Relaxed surfaces of Mg2TeN (P63/mmc)

Miller indices refer to the conventional cell with roughly a = 3.3 Å, c = 14.3 Å. A slab's termination, or an adsorbate's site, needn't be the most stable one. Unless it was free, the lattice is the bulk crystal's, which may come from another functional.

A (0001) slab (8 Mg, 4 N and 4 Te atoms), relaxed in r2SCAN:
16
Lattice="3.3309 0 0 0 5.7693 0 0 0 28.2465" pbc="T T F"
Te 1.665 5.114 7.213
Mg 0 3.898 9.484
Mg 1.665 0.856 9.594
N 1.665 2.834 10.508
N 0 5.734 10.665
Mg 0 1.912 11.503
Mg 1.665 4.742 11.57
Te 0 3.76 14.094
Te 1.665 0.875 14.152
Mg 0 1.857 16.677
Mg 1.665 4.797 16.744
N 1.665 2.849 17.581
N 0 5.719 17.739
Mg 0 3.74 18.652
Mg 1.665 1.013 18.763
Te 0 2.23 21.033

A (0001) slab (4 Mg, 2 N and 2 Te atoms), relaxed in r2SCAN with the first 3 atoms held:
8
Lattice="3.3309 0 0 -1.6655 2.8847 0 0 0 25.7636" pbc="T T F"
Te 0 1.923 11.64
Mg 1.665 0.962 14.123
N 0 0 15.122
Mg 0 1.923 7.303
N 0 0 8.195
Mg 1.665 0.962 9.312
Mg 0 1.923 16.148
Te 1.665 0.962 18.661
